Relaxed structures from a DFT study of O at the (11-22)[1-100] symmetric tilt grain boundary in hcp Ru

They can include metastable forms and reference structures, such as a clean host or a free molecule. Learned potentials proposed many of the starting structures, and made any amorphous part.

A periodic cell (ORu176), relaxed in r2SCAN with the first 24 atoms held:
177
Lattice="9.3673 5.0477 0 0 10.0955 0 0 0 25.3809" pbc="T T T"
Ru 0.763 2.331 0
Ru 1.579 4.855 0
Ru 6.263 4.855 0
Ru 0.763 7.378 0
Ru 5.446 7.378 0
Ru 1.579 9.902 0
Ru 6.263 9.902 0
Ru 5.446 12.426 0
Ru 3.11 3.063 1.249
Ru 3.916 5.587 1.249
Ru 8.599 5.587 1.249
Ru 3.11 8.111 1.249
Ru 7.793 8.111 1.249
Ru 3.916 10.635 1.249
Ru 8.599 10.635 1.249
Ru 7.793 13.159 1.249
Ru 3.11 3.063 24.132
Ru 3.916 5.587 24.132
Ru 8.599 5.587 24.132
Ru 3.11 8.111 24.132
Ru 7.793 8.111 24.132
Ru 3.916 10.635 24.132
Ru 8.599 10.635 24.132
Ru 7.793 13.159 24.132
Ru 1.579 1.248 2.317
Ru 0.762 3.771 2.319
Ru 5.446 3.772 2.32
Ru 1.58 6.296 2.318
Ru 6.263 6.296 2.319
Ru 0.763 8.819 2.32
Ru 5.446 8.819 2.321
Ru 6.263 11.344 2.318
Ru 3.12 4.497 3.5
Ru 7.802 4.496 3.501
Ru 3.907 7.018 3.498
Ru 8.59 7.019 3.498
Ru 3.118 9.544 3.5
Ru 7.802 9.543 3.5
Ru 3.907 12.066 3.498
Ru 8.59 12.066 3.499
Ru 1.561 2.694 4.616
Ru 0.781 5.216 4.613
Ru 5.466 5.216 4.617
Ru 1.561 7.738 4.615
Ru 6.244 7.739 4.616
Ru 0.782 10.265 4.615
Ru 5.465 10.265 4.616
Ru 6.244 12.788 4.615
Ru 3.907 3.429 5.773
Ru 3.124 5.953 5.771
Ru 7.805 5.954 5.775
Ru 3.907 8.476 5.772
Ru 8.59 8.478 5.77
Ru 3.123 11.002 5.773
Ru 7.805 11.003 5.774
Ru 8.589 13.525 5.773
Ru 0.778 1.618 6.894
Ru 1.564 4.133 6.883
Ru 6.246 4.141 6.897
Ru 0.781 6.663 6.892
Ru 5.466 6.666 6.899
Ru 1.564 9.192 6.888
Ru 6.249 9.188 6.896
Ru 5.465 11.715 6.895
Ru 8.587 4.878 8.049
Ru 3.907 9.931 8.045
Ru 3.125 2.36 8.053
Ru 3.901 4.882 8.058
Ru 3.125 7.407 8.054
Ru 7.812 7.405 8.054
Ru 8.585 9.924 8.051
Ru 7.802 12.451 8.052
Ru 0.774 8.124 9.146
Ru 0.785 3.08 9.174
Ru 5.458 3.079 9.174
Ru 1.569 5.597 9.166
Ru 6.253 5.603 9.177
Ru 5.465 8.122 9.176
Ru 1.562 10.653 9.166
Ru 6.251 10.652 9.165
Ru 3.933 6.311 10.341
Ru 3.139 8.863 10.285
Ru 8.601 11.361 10.342
Ru 3.111 3.794 10.364
Ru 8.615 6.323 10.354
Ru 7.799 8.842 10.356
Ru 3.932 11.378 10.353
Ru 7.793 13.902 10.355
Ru 1.576 1.989 11.439
Ru 0.763 4.503 11.434
Ru 5.453 4.515 11.44
Ru 1.484 6.969 11.361
Ru 6.266 7.031 11.431
Ru 0.73 9.575 11.395
Ru 5.49 9.578 11.421
Ru 6.268 12.088 11.429
Ru 3.935 2.718 12.691
Ru 7.785 5.244 12.691
Ru 3.131 5.259 12.691
Ru 4.066 7.83 12.692
Ru 8.6 7.756 12.693
O 2.098 8.329 12.688
Ru 3.194 10.33 12.694
Ru 7.793 10.283 12.691
Ru 8.567 12.815 12.692
Ru 1.577 1.99 13.943
Ru 0.763 4.503 13.948
Ru 5.453 4.515 13.941
Ru 1.487 6.972 14.02
Ru 6.269 7.033 13.952
Ru 0.731 9.574 13.986
Ru 5.489 9.578 13.961
Ru 6.27 12.089 13.952
Ru 3.111 3.793 15.02
Ru 3.934 6.311 15.04
Ru 8.617 6.322 15.029
Ru 7.8 8.841 15.028
Ru 3.933 11.377 15.029
Ru 8.602 11.359 15.04
Ru 7.793 13.901 15.029
Ru 3.139 8.863 15.098
Ru 0.785 3.079 16.208
Ru 5.458 3.079 16.208
Ru 1.569 5.597 16.215
Ru 6.253 5.602 16.205
Ru 0.773 8.124 16.237
Ru 5.464 8.121 16.206
Ru 1.562 10.652 16.216
Ru 6.252 10.652 16.217
Ru 3.125 2.36 17.328
Ru 3.903 4.883 17.323
Ru 8.588 4.88 17.332
Ru 3.125 7.407 17.327
Ru 7.812 7.405 17.327
Ru 3.909 9.932 17.336
Ru 8.587 9.925 17.33
Ru 7.802 12.452 17.33
Ru 0.779 1.619 18.488
Ru 1.564 4.135 18.499
Ru 6.247 4.143 18.485
Ru 0.781 6.665 18.49
Ru 5.466 6.667 18.484
Ru 1.565 9.194 18.494
Ru 6.25 9.19 18.485
Ru 5.464 11.716 18.488
Ru 3.907 3.429 19.608
Ru 3.124 5.953 19.61
Ru 7.806 5.953 19.607
Ru 3.907 8.477 19.608
Ru 8.591 8.478 19.611
Ru 3.123 11.001 19.609
Ru 7.806 11.001 19.607
Ru 8.59 13.525 19.608
Ru 1.563 2.693 20.766
Ru 0.781 5.216 20.77
Ru 5.465 5.215 20.765
Ru 1.563 7.737 20.768
Ru 6.246 7.739 20.767
Ru 0.782 10.264 20.768
Ru 5.465 10.264 20.766
Ru 6.247 12.787 20.767
Ru 3.121 4.497 21.882
Ru 7.803 4.497 21.88
Ru 3.909 7.019 21.882
Ru 8.592 7.02 21.883
Ru 3.12 9.545 21.881
Ru 7.803 9.545 21.881
Ru 3.909 12.068 21.882
Ru 8.592 12.067 21.882
Ru 1.58 1.25 23.063
Ru 0.763 3.772 23.061
Ru 5.446 3.773 23.061
Ru 1.581 6.298 23.061
Ru 6.264 6.298 23.061
Ru 0.763 8.821 23.061
Ru 5.446 8.82 23.061
Ru 6.264 11.346 23.062

A periodic cell (ORu176), relaxed in r2SCAN with the first 24 atoms held:
177
Lattice="9.3673 5.0477 0 0 10.0955 0 0 0 25.3809" pbc="T T T"
Ru 0.763 2.331 0
Ru 1.579 4.855 0
Ru 6.263 4.855 0
Ru 0.763 7.378 0
Ru 5.446 7.378 0
Ru 1.579 9.902 0
Ru 6.263 9.902 0
Ru 5.446 12.426 0
Ru 3.11 3.063 1.249
Ru 3.916 5.587 1.249
Ru 8.599 5.587 1.249
Ru 3.11 8.111 1.249
Ru 7.793 8.111 1.249
Ru 3.916 10.635 1.249
Ru 8.599 10.635 1.249
Ru 7.793 13.159 1.249
Ru 3.11 3.063 24.132
Ru 3.916 5.587 24.132
Ru 8.599 5.587 24.132
Ru 3.11 8.111 24.132
Ru 7.793 8.111 24.132
Ru 3.916 10.635 24.132
Ru 8.599 10.635 24.132
Ru 7.793 13.159 24.132
Ru 1.58 1.248 2.318
Ru 0.762 3.771 2.32
Ru 5.447 3.771 2.321
Ru 1.58 6.296 2.319
Ru 6.264 6.296 2.319
Ru 0.764 8.819 2.321
Ru 5.446 8.819 2.321
Ru 6.263 11.344 2.319
Ru 3.12 4.496 3.5
Ru 7.804 4.495 3.502
Ru 3.908 7.017 3.499
Ru 8.591 7.018 3.497
Ru 3.119 9.542 3.501
Ru 7.802 9.543 3.501
Ru 3.908 12.066 3.498
Ru 8.591 12.066 3.499
Ru 1.561 2.692 4.613
Ru 0.782 5.216 4.616
Ru 5.468 5.215 4.617
Ru 1.561 7.734 4.618
Ru 6.245 7.74 4.616
Ru 0.783 10.266 4.615
Ru 5.466 10.264 4.617
Ru 6.247 12.785 4.617
Ru 3.909 3.429 5.771
Ru 3.124 5.953 5.774
Ru 7.807 5.955 5.772
Ru 3.908 8.473 5.775
Ru 8.592 8.482 5.772
Ru 3.123 10.999 5.775
Ru 7.807 11 5.777
Ru 8.592 13.524 5.775
Ru 0.78 1.615 6.894
Ru 1.568 4.132 6.886
Ru 6.249 4.141 6.895
Ru 0.781 6.666 6.898
Ru 5.465 6.664 6.896
Ru 1.561 9.186 6.896
Ru 6.249 9.184 6.893
Ru 5.466 11.711 6.896
Ru 3.128 2.358 8.048
Ru 3.905 4.88 8.047
Ru 8.59 4.877 8.045
Ru 3.126 7.404 8.059
Ru 7.81 7.401 8.053
Ru 3.907 9.926 8.051
Ru 8.588 9.928 8.057
Ru 7.813 12.451 8.059
Ru 1.579 10.649 9.148
Ru 0.78 3.079 9.167
Ru 5.457 3.075 9.172
Ru 1.56 5.594 9.166
Ru 6.259 5.599 9.167
Ru 0.786 8.128 9.184
Ru 5.463 8.123 9.174
Ru 6.25 10.643 9.176
Ru 8.582 6.338 10.345
Ru 3.124 8.857 10.345
Ru 3.901 11.362 10.342
Ru 7.786 13.906 10.334
Ru 3.114 3.779 10.358
Ru 3.937 6.315 10.355
Ru 7.789 8.843 10.366
Ru 8.61 11.366 10.357
Ru 1.579 2.005 11.442
Ru 0.765 4.486 11.438
Ru 5.462 4.5 11.431
Ru 1.681 6.897 11.391
Ru 6.25 7.035 11.432
Ru 5.436 9.556 11.431
Ru 0.783 9.69 11.359
Ru 6.232 12.058 11.402
Ru 3.942 2.706 12.692
Ru 3.152 5.181 12.692
Ru 7.75 5.281 12.692
Ru 3.938 7.732 12.692
Ru 8.59 7.766 12.692
O 0.804 8.171 12.691
Ru 3.127 10.297 12.691
Ru 7.747 10.266 12.69
Ru 8.257 12.802 12.691
Ru 1.581 2.007 13.94
Ru 0.765 4.486 13.944
Ru 6.251 7.036 13.95
Ru 5.462 4.501 13.951
Ru 1.682 6.899 13.992
Ru 5.436 9.555 13.951
Ru 0.785 9.69 14.022
Ru 6.235 12.06 13.98
Ru 3.114 3.78 15.027
Ru 3.938 6.316 15.027
Ru 8.583 6.337 15.037
Ru 7.789 8.842 15.018
Ru 3.125 8.857 15.039
Ru 3.903 11.362 15.04
Ru 8.611 11.366 15.025
Ru 7.786 13.906 15.05
Ru 0.78 3.08 16.215
Ru 5.457 3.074 16.21
Ru 1.56 5.594 16.216
Ru 6.259 5.599 16.215
Ru 0.785 8.129 16.198
Ru 5.462 8.123 16.209
Ru 1.58 10.65 16.234
Ru 6.251 10.644 16.206
Ru 3.128 2.359 17.333
Ru 3.907 4.882 17.334
Ru 8.592 4.878 17.336
Ru 3.126 7.405 17.322
Ru 7.81 7.402 17.328
Ru 3.909 9.928 17.33
Ru 8.59 9.93 17.324
Ru 7.813 12.451 17.323
Ru 0.78 1.615 18.488
Ru 1.568 4.134 18.496
Ru 6.249 4.143 18.487
Ru 0.781 6.668 18.485
Ru 5.466 6.665 18.486
Ru 1.562 9.187 18.486
Ru 6.249 9.187 18.489
Ru 5.466 11.713 18.486
Ru 3.91 3.43 19.609
Ru 3.124 5.952 19.607
Ru 7.807 5.955 19.609
Ru 3.909 8.473 19.606
Ru 8.593 8.482 19.609
Ru 3.123 10.999 19.606
Ru 7.807 11 19.605
Ru 8.593 13.524 19.606
Ru 1.562 2.692 20.769
Ru 0.782 5.216 20.767
Ru 5.467 5.215 20.766
Ru 1.563 7.735 20.764
Ru 6.246 7.741 20.766
Ru 0.784 10.264 20.767
Ru 5.465 10.264 20.766
Ru 6.248 12.785 20.766
Ru 3.119 4.497 21.881
Ru 7.804 4.497 21.879
Ru 3.909 7.019 21.881
Ru 8.593 7.02 21.883
Ru 3.119 9.545 21.88
Ru 7.802 9.545 21.881
Ru 3.91 12.068 21.882
Ru 8.593 12.067 21.881
Ru 1.58 1.25 23.062
Ru 0.763 3.772 23.061
Ru 5.447 3.773 23.06
Ru 1.58 6.299 23.061
Ru 6.264 6.297 23.061
Ru 0.764 8.82 23.06
Ru 5.446 8.82 23.061
Ru 6.264 11.345 23.061

A periodic cell (ORu176), relaxed in r2SCAN with the first 24 atoms held:
177
Lattice="9.3673 5.0477 0 0 10.0955 0 0 0 25.3809" pbc="T T T"
Ru 0.763 2.331 0
Ru 1.579 4.855 0
Ru 6.263 4.855 0
Ru 0.763 7.378 0
Ru 5.446 7.378 0
Ru 1.579 9.902 0
Ru 6.263 9.902 0
Ru 5.446 12.426 0
Ru 3.11 3.063 1.249
Ru 3.916 5.587 1.249
Ru 8.599 5.587 1.249
Ru 3.11 8.111 1.249
Ru 7.793 8.111 1.249
Ru 3.916 10.635 1.249
Ru 8.599 10.635 1.249
Ru 7.793 13.159 1.249
Ru 3.11 3.063 24.132
Ru 3.916 5.587 24.132
Ru 8.599 5.587 24.132
Ru 3.11 8.111 24.132
Ru 7.793 8.111 24.132
Ru 3.916 10.635 24.132
Ru 8.599 10.635 24.132
Ru 7.793 13.159 24.132
Ru 1.579 1.25 2.318
Ru 0.762 3.773 2.321
Ru 5.445 3.774 2.321
Ru 1.579 6.299 2.318
Ru 6.262 6.298 2.317
Ru 0.761 8.821 2.319
Ru 5.446 8.821 2.32
Ru 6.262 11.347 2.318
Ru 3.117 4.499 3.499
Ru 7.801 4.5 3.499
Ru 3.906 7.022 3.497
Ru 8.589 7.022 3.499
Ru 3.117 9.547 3.498
Ru 7.801 9.546 3.499
Ru 3.906 12.069 3.498
Ru 8.589 12.07 3.498
Ru 1.56 2.696 4.615
Ru 0.78 5.221 4.614
Ru 5.465 5.223 4.613
Ru 1.558 7.745 4.613
Ru 6.244 7.745 4.613
Ru 0.78 10.27 4.614
Ru 5.464 10.269 4.614
Ru 6.243 12.791 4.614
Ru 3.903 3.437 5.768
Ru 3.119 5.963 5.77
Ru 7.805 5.962 5.773
Ru 3.903 8.484 5.77
Ru 8.587 8.485 5.771
Ru 3.119 11.005 5.772
Ru 7.803 11.009 5.774
Ru 8.586 13.531 5.772
Ru 0.777 1.623 6.896
Ru 1.559 4.152 6.889
Ru 6.245 4.151 6.891
Ru 0.777 6.674 6.894
Ru 5.462 6.678 6.892
Ru 1.559 9.193 6.893
Ru 6.245 9.195 6.892
Ru 5.46 11.72 6.893
Ru 3.121 2.366 8.042
Ru 3.904 4.892 8.038
Ru 3.122 7.409 8.049
Ru 7.804 7.411 8.049
Ru 3.898 9.932 8.048
Ru 8.582 4.886 8.05
Ru 8.584 9.935 8.05
Ru 7.806 12.459 8.051
Ru 0.767 3.091 9.167
Ru 5.461 3.096 9.163
Ru 1.56 5.614 9.168
Ru 6.247 5.611 9.165
Ru 0.775 8.138 9.173
Ru 5.463 8.133 9.173
Ru 1.562 10.657 9.171
Ru 6.245 10.66 9.168
Ru 3.083 3.815 10.305
Ru 3.918 6.331 10.345
Ru 3.917 11.383 10.318
Ru 7.785 13.912 10.344
Ru 8.595 6.322 10.352
Ru 3.098 8.854 10.356
Ru 7.79 8.851 10.352
Ru 8.605 11.383 10.35
Ru 1.548 2.006 11.413
Ru 0.76 4.521 11.43
Ru 5.465 4.537 11.421
Ru 1.578 7.037 11.436
Ru 6.259 7.04 11.439
Ru 5.446 9.537 11.403
Ru 0.767 9.566 11.427
Ru 6.279 12.104 11.396
Ru 3.835 2.815 12.525
Ru 3.059 10.278 12.618
Ru 7.801 10.27 12.648
Ru 7.8 5.238 12.675
Ru 3.103 5.252 12.682
Ru 3.925 7.761 12.688
Ru 8.611 7.759 12.679
Ru 8.619 12.803 12.69
O 4.654 11.356 13.484
Ru 1.556 1.979 13.942
Ru 0.777 4.497 13.945
Ru 5.467 4.502 13.93
Ru 1.577 7.025 13.939
Ru 6.28 7.018 13.944
Ru 0.786 9.547 13.939
Ru 6.456 12.112 13.949
Ru 5.525 9.481 13.968
Ru 3.108 3.789 15.017
Ru 3.929 6.294 15.016
Ru 8.623 6.325 15.018
Ru 3.099 8.787 15.034
Ru 7.79 8.833 15.024
Ru 8.621 11.369 15.021
Ru 7.817 13.916 15.038
Ru 3.817 11.315 15.233
Ru 0.791 3.073 16.213
Ru 5.473 3.071 16.203
Ru 1.588 5.577 16.206
Ru 6.254 5.584 16.198
Ru 0.784 8.114 16.207
Ru 5.47 8.108 16.204
Ru 1.575 10.63 16.209
Ru 6.274 10.632 16.235
Ru 3.91 4.866 17.323
Ru 8.583 4.873 17.34
Ru 3.136 7.391 17.326
Ru 7.816 7.395 17.321
Ru 3.906 9.91 17.336
Ru 8.601 9.92 17.321
Ru 7.814 12.445 17.328
Ru 3.116 2.368 17.369
Ru 0.78 1.614 18.489
Ru 1.559 4.146 18.494
Ru 6.253 4.13 18.481
Ru 0.786 6.663 18.483
Ru 5.466 6.654 18.487
Ru 1.565 9.181 18.49
Ru 6.25 9.179 18.486
Ru 5.469 11.711 18.493
Ru 3.916 3.427 19.62
Ru 3.125 5.945 19.608
Ru 7.804 5.95 19.611
Ru 3.908 8.464 19.624
Ru 8.593 8.472 19.608
Ru 3.125 10.994 19.615
Ru 7.81 10.995 19.604
Ru 8.594 13.518 19.608
Ru 1.564 2.688 20.77
Ru 0.782 5.213 20.768
Ru 5.47 5.214 20.766
Ru 1.564 7.735 20.767
Ru 6.249 7.735 20.768
Ru 0.782 10.259 20.767
Ru 5.467 10.256 20.766
Ru 6.249 12.781 20.768
Ru 3.12 4.495 21.883
Ru 7.805 4.494 21.881
Ru 3.909 7.017 21.884
Ru 8.595 7.017 21.882
Ru 3.119 9.539 21.884
Ru 7.804 9.541 21.88
Ru 3.91 12.065 21.884
Ru 8.593 12.064 21.882
Ru 1.581 1.248 23.062
Ru 0.763 3.771 23.062
Ru 5.447 3.772 23.061
Ru 1.58 6.296 23.065
Ru 6.265 6.296 23.063
Ru 0.763 8.819 23.061
Ru 5.447 8.819 23.061
Ru 6.265 11.345 23.061

A periodic cell (ORu176), relaxed in r2SCAN with the first 24 atoms held:
177
Lattice="9.3673 5.0477 0 0 10.0955 0 0 0 25.3809" pbc="T T T"
Ru 0.763 2.331 0
Ru 1.579 4.855 0
Ru 6.263 4.855 0
Ru 0.763 7.378 0
Ru 5.446 7.378 0
Ru 1.579 9.902 0
Ru 6.263 9.902 0
Ru 5.446 12.426 0
Ru 3.11 3.063 1.249
Ru 3.916 5.587 1.249
Ru 8.599 5.587 1.249
Ru 3.11 8.111 1.249
Ru 7.793 8.111 1.249
Ru 3.916 10.635 1.249
Ru 8.599 10.635 1.249
Ru 7.793 13.159 1.249
Ru 3.11 3.063 24.132
Ru 3.916 5.587 24.132
Ru 8.599 5.587 24.132
Ru 3.11 8.111 24.132
Ru 7.793 8.111 24.132
Ru 3.916 10.635 24.132
Ru 8.599 10.635 24.132
Ru 7.793 13.159 24.132
Ru 1.581 1.249 2.319
Ru 0.764 3.772 2.319
Ru 5.449 3.774 2.316
Ru 1.58 6.3 2.317
Ru 6.266 6.298 2.318
Ru 0.764 8.82 2.32
Ru 5.447 8.821 2.322
Ru 6.265 11.343 2.318
Ru 3.121 4.5 3.496
Ru 7.808 4.497 3.5
Ru 3.912 7.022 3.496
Ru 8.595 7.019 3.498
Ru 3.122 9.539 3.497
Ru 7.804 9.543 3.499
Ru 3.911 12.067 3.495
Ru 8.594 12.066 3.497
Ru 1.566 2.689 4.614
Ru 0.786 5.22 4.613
Ru 5.471 5.228 4.611
Ru 1.566 7.74 4.613
Ru 6.249 7.74 4.616
Ru 0.786 10.263 4.618
Ru 5.47 10.264 4.618
Ru 6.25 12.791 4.612
Ru 3.92 3.432 5.756
Ru 3.126 5.948 5.764
Ru 7.811 5.955 5.768
Ru 3.909 8.483 5.772
Ru 8.594 8.48 5.77
Ru 3.13 11.003 5.771
Ru 7.811 11.004 5.774
Ru 8.595 13.525 5.772
Ru 0.788 1.619 6.898
Ru 6.261 4.142 6.88
Ru 1.561 4.151 6.886
Ru 0.787 6.67 6.889
Ru 5.475 6.668 6.896
Ru 1.572 9.187 6.902
Ru 6.256 9.192 6.903
Ru 5.478 11.719 6.895
Ru 3.111 2.378 7.987
Ru 3.912 4.886 8.045
Ru 3.911 9.94 8.044
Ru 7.806 12.439 8.05
Ru 8.601 4.871 8.054
Ru 3.139 7.404 8.059
Ru 7.827 7.402 8.057
Ru 8.596 9.926 8.05
Ru 5.529 3.121 9.143
Ru 0.799 3.067 9.169
Ru 1.569 5.587 9.169
Ru 6.268 5.594 9.172
Ru 0.782 8.119 9.19
Ru 5.469 8.113 9.167
Ru 6.252 10.639 9.215
Ru 1.583 10.651 9.168
Ru 3.934 11.649 10.195
Ru 3.041 8.659 10.312
Ru 7.839 8.817 10.322
Ru 3.083 3.867 10.376
Ru 3.95 6.283 10.361
Ru 8.634 6.305 10.355
Ru 8.607 11.363 10.357
Ru 7.806 13.882 10.368
O 3.964 10.071 11.257
Ru 1.584 1.97 11.445
Ru 0.777 4.488 11.432
Ru 6.311 6.962 11.424
Ru 0.761 9.551 11.443
Ru 6.292 12.095 11.428
Ru 5.463 4.488 11.452
Ru 1.555 6.99 11.465
Ru 5.735 9.375 11.56
Ru 3.9 2.704 12.713
Ru 3.099 5.221 12.701
Ru 7.806 5.219 12.711
Ru 3.933 7.706 12.729
Ru 8.615 7.748 12.706
Ru 7.819 10.288 12.719
Ru 8.612 12.799 12.704
Ru 3.01 10.261 12.925
Ru 0.756 4.515 13.948
Ru 5.445 4.492 13.946
Ru 6.241 12.076 13.943
Ru 1.542 2.001 13.977
Ru 1.57 7.023 13.959
Ru 6.257 7.019 13.951
Ru 0.744 9.545 13.968
Ru 5.421 9.558 14.003
Ru 3.097 3.801 15.035
Ru 3.919 6.317 15.037
Ru 8.594 6.314 15.037
Ru 7.788 8.832 15.035
Ru 8.592 11.358 15.038
Ru 7.769 13.882 15.033
Ru 3.1 8.829 15.064
Ru 3.905 11.375 15.062
Ru 0.761 3.078 16.214
Ru 5.453 3.08 16.214
Ru 1.557 5.595 16.211
Ru 6.24 5.597 16.208
Ru 0.761 8.114 16.216
Ru 5.454 8.114 16.212
Ru 6.244 10.648 16.216
Ru 1.55 10.651 16.225
Ru 3.115 2.352 17.335
Ru 3.896 4.87 17.332
Ru 8.577 4.875 17.33
Ru 3.115 7.394 17.342
Ru 7.798 7.401 17.331
Ru 3.896 9.924 17.343
Ru 8.578 9.926 17.331
Ru 7.797 12.454 17.334
Ru 0.77 1.615 18.491
Ru 1.556 4.141 18.491
Ru 6.239 4.14 18.489
Ru 0.772 6.663 18.489
Ru 5.456 6.662 18.488
Ru 1.556 9.184 18.49
Ru 6.24 9.188 18.49
Ru 5.456 11.712 18.49
Ru 3.9 3.43 19.612
Ru 3.116 5.951 19.611
Ru 7.8 5.952 19.609
Ru 3.9 8.473 19.611
Ru 8.584 8.476 19.61
Ru 3.115 11 19.611
Ru 7.799 11 19.609
Ru 8.584 13.522 19.61
Ru 1.557 2.691 20.769
Ru 0.776 5.214 20.769
Ru 5.461 5.214 20.769
Ru 1.558 7.737 20.769
Ru 6.242 7.738 20.768
Ru 0.776 10.261 20.767
Ru 5.46 10.262 20.768
Ru 6.241 12.786 20.77
Ru 3.116 4.496 21.884
Ru 7.799 4.496 21.882
Ru 3.906 7.018 21.884
Ru 8.589 7.019 21.883
Ru 3.116 9.542 21.882
Ru 7.8 9.544 21.882
Ru 3.905 12.066 21.883
Ru 8.589 12.066 21.883
Ru 1.579 1.25 23.063
Ru 0.76 3.772 23.061
Ru 5.444 3.772 23.061
Ru 1.578 6.297 23.063
Ru 6.262 6.298 23.063
Ru 0.76 8.82 23.061
Ru 5.444 8.819 23.061
Ru 6.262 11.345 23.061

A periodic cell (ORu176), relaxed in r2SCAN with the first 24 atoms held:
177
Lattice="9.3673 5.0477 0 0 10.0955 0 0 0 25.3809" pbc="T T T"
Ru 0.763 2.331 0
Ru 1.579 4.855 0
Ru 6.263 4.855 0
Ru 0.763 7.378 0
Ru 5.446 7.378 0
Ru 1.579 9.902 0
Ru 6.263 9.902 0
Ru 5.446 12.426 0
Ru 3.11 3.063 1.249
Ru 3.916 5.587 1.249
Ru 8.599 5.587 1.249
Ru 3.11 8.111 1.249
Ru 7.793 8.111 1.249
Ru 3.916 10.635 1.249
Ru 8.599 10.635 1.249
Ru 7.793 13.159 1.249
Ru 3.11 3.063 24.132
Ru 3.916 5.587 24.132
Ru 8.599 5.587 24.132
Ru 3.11 8.111 24.132
Ru 7.793 8.111 24.132
Ru 3.916 10.635 24.132
Ru 8.599 10.635 24.132
Ru 7.793 13.159 24.132
Ru 1.58 1.25 2.321
Ru 0.762 3.776 2.319
Ru 5.447 3.776 2.319
Ru 1.579 6.304 2.315
Ru 6.265 6.3 2.315
Ru 0.763 8.824 2.322
Ru 5.446 8.823 2.32
Ru 6.263 11.344 2.319
Ru 3.118 4.502 3.492
Ru 7.806 4.5 3.5
Ru 3.907 7.024 3.497
Ru 8.591 7.022 3.499
Ru 3.119 9.54 3.492
Ru 7.802 9.547 3.499
Ru 3.909 12.068 3.492
Ru 8.592 12.068 3.499
Ru 1.559 2.699 4.607
Ru 0.78 5.226 4.611
Ru 5.471 5.237 4.605
Ru 1.566 7.745 4.612
Ru 6.244 7.748 4.618
Ru 0.782 10.266 4.615
Ru 5.466 10.268 4.622
Ru 6.248 12.796 4.614
Ru 3.92 3.443 5.737
Ru 3.122 5.954 5.771
Ru 7.804 5.962 5.768
Ru 3.905 8.49 5.776
Ru 8.585 8.487 5.772
Ru 3.133 11.001 5.768
Ru 7.808 11.009 5.781
Ru 8.596 13.532 5.77
Ru 0.775 1.626 6.907
Ru 1.539 4.168 6.879
Ru 6.269 4.155 6.87
Ru 0.788 6.682 6.89
Ru 5.473 6.672 6.905
Ru 1.568 9.195 6.905
Ru 6.249 9.195 6.905
Ru 5.473 11.716 6.904
Ru 3.041 2.377 7.871
Ru 3.905 4.907 8.047
Ru 7.817 12.442 8.047
Ru 8.6 4.886 8.058
Ru 3.125 7.405 8.073
Ru 7.819 7.409 8.065
Ru 3.899 9.909 8.075
Ru 8.589 9.934 8.063
Ru 5.637 3.171 9.123
Ru 0.79 3.07 9.182
Ru 1.542 5.618 9.174
Ru 6.273 5.626 9.187
Ru 0.779 8.12 9.196
Ru 5.467 8.121 9.179
Ru 1.58 10.622 9.197
Ru 6.255 10.623 9.221
O 3.895 2.526 9.583
Ru 3.949 6.332 10.381
Ru 8.623 6.317 10.37
Ru 3.082 8.738 10.377
Ru 7.8 8.835 10.372
Ru 8.596 11.366 10.373
Ru 7.793 13.889 10.389
Ru 3.011 3.984 10.457
Ru 3.928 11.032 10.605
Ru 0.745 4.489 11.449
Ru 6.278 6.995 11.444
Ru 1.572 1.94 11.473
Ru 5.457 4.493 11.46
Ru 1.554 7.011 11.469
Ru 0.761 9.543 11.46
Ru 5.551 9.454 11.539
Ru 6.273 12.058 11.463
Ru 3.921 2.678 12.745
Ru 3.097 5.217 12.727
Ru 7.801 5.219 12.704
Ru 3.923 7.729 12.732
Ru 8.61 7.749 12.71
Ru 7.793 10.277 12.726
Ru 8.601 12.794 12.709
Ru 3.063 10.245 12.806
Ru 1.569 1.975 13.973
Ru 0.759 4.495 13.961
Ru 5.451 4.49 13.959
Ru 1.576 7.016 13.963
Ru 6.263 7.013 13.959
Ru 0.764 9.537 13.963
Ru 5.449 9.535 13.989
Ru 6.25 12.063 13.961
Ru 3.103 3.788 15.037
Ru 8.605 6.305 15.037
Ru 7.788 8.827 15.039
Ru 3.912 11.352 15.049
Ru 8.601 11.354 15.041
Ru 7.779 13.875 15.035
Ru 3.93 6.315 15.052
Ru 3.106 8.816 15.06
Ru 0.773 3.064 16.217
Ru 5.459 3.066 16.216
Ru 1.564 5.584 16.216
Ru 6.249 5.587 16.215
Ru 0.77 8.108 16.216
Ru 5.461 8.107 16.22
Ru 1.562 10.633 16.223
Ru 6.25 10.634 16.223
Ru 3.121 2.343 17.335
Ru 3.902 4.863 17.334
Ru 8.585 4.868 17.331
Ru 3.12 7.386 17.339
Ru 7.806 7.392 17.333
Ru 3.903 9.915 17.339
Ru 8.587 9.918 17.332
Ru 7.804 12.443 17.334
Ru 0.777 1.608 18.492
Ru 1.562 4.132 18.491
Ru 6.245 4.132 18.491
Ru 0.777 6.656 18.491
Ru 5.462 6.654 18.492
Ru 1.561 9.179 18.492
Ru 6.245 9.181 18.493
Ru 5.46 11.704 18.492
Ru 3.904 3.422 19.611
Ru 3.12 5.945 19.61
Ru 7.804 5.946 19.61
Ru 3.905 8.468 19.612
Ru 8.588 8.469 19.611
Ru 3.12 10.994 19.612
Ru 7.804 10.994 19.61
Ru 8.589 13.517 19.611
Ru 1.561 2.686 20.77
Ru 0.78 5.21 20.769
Ru 5.463 5.21 20.769
Ru 1.561 7.733 20.77
Ru 6.246 7.733 20.77
Ru 0.779 10.257 20.769
Ru 5.464 10.258 20.77
Ru 6.245 12.781 20.77
Ru 3.118 4.492 21.884
Ru 7.802 4.493 21.883
Ru 3.907 7.015 21.884
Ru 8.591 7.016 21.884
Ru 3.119 9.539 21.882
Ru 7.802 9.54 21.883
Ru 3.908 12.062 21.884
Ru 8.591 12.064 21.883
Ru 1.58 1.248 23.063
Ru 0.762 3.769 23.062
Ru 5.445 3.77 23.062
Ru 1.58 6.295 23.064
Ru 6.263 6.296 23.063
Ru 0.762 8.818 23.062
Ru 5.445 8.817 23.061
Ru 6.263 11.343 23.062
